Relaxed structures: Pm-3m AuZn(110) on P63/mmc BN(0001)

4 cells of AuZn(110) on 10 of BN(0001), with [1-10] along [1-100]; the film is strained by −0.4% and −2.4% in the plane and +1.5% along its normal. The learned potential PET-MAD placed the film on the substrate, for up to three pairs of terminations. DFT then relaxed up to 6 Å on each side of the interface, with the rest of the substrate held and the rest of the film rigid, and the same atoms of each slab alone.

The interface (24 Au, 60 B, 60 N and 24 Zn atoms), relaxed in r2SCAN+rVV10:
168
Lattice="0 4.3341 0 -12.5114 0 0 0 0 44.8" pbc="T T F"
N -11.244 0.723 6.77
N -8.742 0.723 6.77
N -6.239 0.723 6.77
N -3.737 0.723 6.77
N -1.235 0.723 6.77
B -12.495 1.445 6.77
B -9.992 1.445 6.77
B -7.49 1.445 6.77
B -4.988 1.445 6.77
B -2.486 1.445 6.77
N -12.495 2.89 6.77
N -9.993 2.89 6.77
N -7.49 2.89 6.77
N -4.988 2.89 6.77
N -2.486 2.89 6.77
B -11.244 3.612 6.77
B -8.741 3.612 6.77
B -6.239 3.612 6.77
B -3.737 3.612 6.77
B -1.234 3.612 6.77
B -11.27 0.713 10.093
B -8.768 0.713 10.093
B -6.265 0.713 10.093
B -3.763 0.713 10.093
B -1.261 0.713 10.093
N -10.019 1.436 10.093
N -7.517 1.436 10.093
N -5.014 1.436 10.093
N -2.512 1.436 10.093
N -0.01 1.436 10.093
B -10.019 2.88 10.093
B -7.516 2.88 10.093
B -5.014 2.88 10.093
B -2.512 2.88 10.093
B -0.01 2.88 10.093
N -11.27 3.603 10.093
N -8.768 3.603 10.093
N -6.266 3.603 10.093
N -3.763 3.603 10.093
N -1.261 3.603 10.093
N -11.26 0.722 13.461
N -8.758 0.722 13.461
N -6.256 0.722 13.461
N -3.753 0.722 13.461
N -1.251 0.722 13.461
B -10.009 1.445 13.461
B -7.507 1.445 13.461
B -5.005 1.445 13.461
B -2.502 1.445 13.461
B 0 1.445 13.461
N -10.009 2.889 13.461
N -7.507 2.889 13.461
N -5.005 2.889 13.461
N -2.502 2.889 13.461
N 0 2.889 13.461
B -11.26 3.612 13.461
B -8.758 3.612 13.461
B -6.256 3.612 13.461
B -3.753 3.612 13.461
B -1.251 3.612 13.461
B -11.26 0.722 16.697
B -8.758 0.722 16.697
B -6.256 0.722 16.697
B -3.753 0.722 16.697
B -1.251 0.722 16.697
N -10.009 1.445 16.697
N -7.507 1.445 16.697
N -5.005 1.445 16.697
N -2.502 1.445 16.697
N 0 1.445 16.697
B -10.009 2.889 16.697
B -7.507 2.889 16.697
B -5.005 2.889 16.697
B -2.502 2.889 16.697
B 0 2.889 16.697
N -11.26 3.612 16.697
N -8.758 3.612 16.697
N -6.256 3.612 16.697
N -3.753 3.612 16.697
N -1.251 3.612 16.697
N -11.255 0.718 20.025
N -8.752 0.718 20.023
N -6.25 0.718 20.007
N -3.747 0.718 20.001
N -1.245 0.718 20.011
B -12.506 1.44 20.018
B -10.003 1.44 20.024
B -7.5 1.44 20.015
B -4.998 1.44 20.003
B -2.496 1.44 20.005
N -12.504 2.885 20.019
N -10.003 2.884 20.026
N -7.501 2.885 20.015
N -4.998 2.885 20.001
N -2.496 2.885 20.004
B -11.254 3.608 20.024
B -8.752 3.607 20.022
B -6.249 3.607 20.008
B -3.747 3.607 20.002
B -1.245 3.607 20.012
B -6.25 0.714 23.295
B -3.751 0.714 23.266
B -1.251 0.714 23.307
N -7.501 1.438 23.333
N -5.001 1.438 23.272
N -2.5 1.438 23.28
N 0.001 1.438 23.346
B -12.509 2.884 23.332
B -7.501 2.883 23.322
B -5 2.883 23.272
B -2.5 2.883 23.279
N -11.257 3.606 23.343
N -8.754 3.605 23.338
N -6.252 3.605 23.28
N -3.75 3.605 23.252
N -1.248 3.604 23.291
B -11.258 0.716 23.361
B -8.753 0.715 23.355
N -10.005 1.439 23.38
B -10.005 2.885 23.359
Zn -9.945 1.539 26.699
Zn -6.82 1.541 26.703
Zn -3.689 1.542 26.705
Zn -0.558 1.54 26.702
Au -11.507 3.706 26.75
Au -5.255 3.709 26.735
Au -2.124 3.709 26.738
Au -8.381 3.707 26.75
Zn -6.813 3.716 28.948
Zn -3.691 3.716 28.942
Zn -0.565 3.716 28.948
Au -11.51 1.549 29.048
Au -8.379 1.549 29.048
Au -2.128 1.549 29.049
Zn -9.944 3.716 28.952
Au -5.252 1.549 29.05
Au -11.51 3.721 31.216
Au -8.38 3.72 31.216
Au -5.252 3.72 31.217
Au -2.126 3.72 31.216
Zn -9.945 1.554 31.268
Zn -6.817 1.553 31.269
Zn -3.689 1.553 31.27
Zn -0.562 1.553 31.269
Au -11.509 1.553 33.478
Au -8.381 1.553 33.478
Au -5.253 1.553 33.478
Au -2.125 1.553 33.478
Zn -9.945 3.72 33.478
Zn -6.817 3.72 33.478
Zn -3.689 3.72 33.478
Zn -0.561 3.72 33.478
Zn -9.947 1.554 35.726
Zn -6.819 1.554 35.726
Zn -3.691 1.554 35.726
Zn -0.563 1.554 35.726
Au -11.511 3.717 35.691
Au -8.383 3.717 35.691
Au -5.255 3.717 35.691
Au -2.127 3.717 35.691
Au -11.512 1.549 37.938
Au -8.385 1.549 37.938
Au -5.257 1.549 37.938
Au -2.129 1.549 37.938
Zn -9.948 3.718 38.053
Zn -6.82 3.718 38.053
Zn -3.692 3.718 38.053
Zn -0.564 3.718 38.053

The strained slab of Pm-3m AuZn(110) alone (24 Au and 24 Zn atoms), relaxed in r2SCAN+rVV10:
48
Lattice="0 4.3341 0 -12.5114 0 0 0 0 25.6" pbc="T T F"
Zn -9.944 1.547 7.107
Zn -6.818 1.548 7.107
Zn -3.688 1.548 7.114
Zn -0.559 1.547 7.105
Au -11.509 3.712 7.223
Au -8.382 3.713 7.222
Au -5.252 3.713 7.225
Au -2.119 3.713 7.226
Zn -9.945 3.714 9.428
Zn -6.82 3.715 9.428
Zn -3.687 3.715 9.429
Zn -0.56 3.714 9.434
Au -11.507 1.546 9.488
Au -8.383 1.546 9.493
Au -5.255 1.547 9.489
Au -2.123 1.546 9.488
Zn -9.944 1.551 11.707
Zn -6.813 1.55 11.706
Zn -3.687 1.551 11.704
Zn -0.559 1.551 11.704
Au -11.506 3.717 11.686
Au -8.377 3.715 11.686
Au -5.249 3.716 11.682
Au -2.124 3.716 11.687
Au -11.503 1.555 13.921
Au -8.375 1.555 13.921
Au -5.247 1.555 13.921
Au -2.119 1.555 13.921
Zn -9.939 3.722 13.921
Zn -6.811 3.722 13.921
Zn -3.683 3.722 13.921
Zn -0.555 3.722 13.921
Au -11.505 3.72 16.134
Au -8.377 3.72 16.134
Au -5.249 3.72 16.134
Au -2.121 3.72 16.134
Zn -9.94 1.556 16.168
Zn -6.812 1.556 16.168
Zn -3.685 1.556 16.168
Zn -0.557 1.556 16.168
Au -11.506 1.551 18.381
Au -8.379 1.551 18.381
Au -5.251 1.551 18.381
Au -2.123 1.551 18.381
Zn -9.942 3.72 18.495
Zn -6.814 3.72 18.495
Zn -3.686 3.72 18.495
Zn -0.558 3.72 18.495
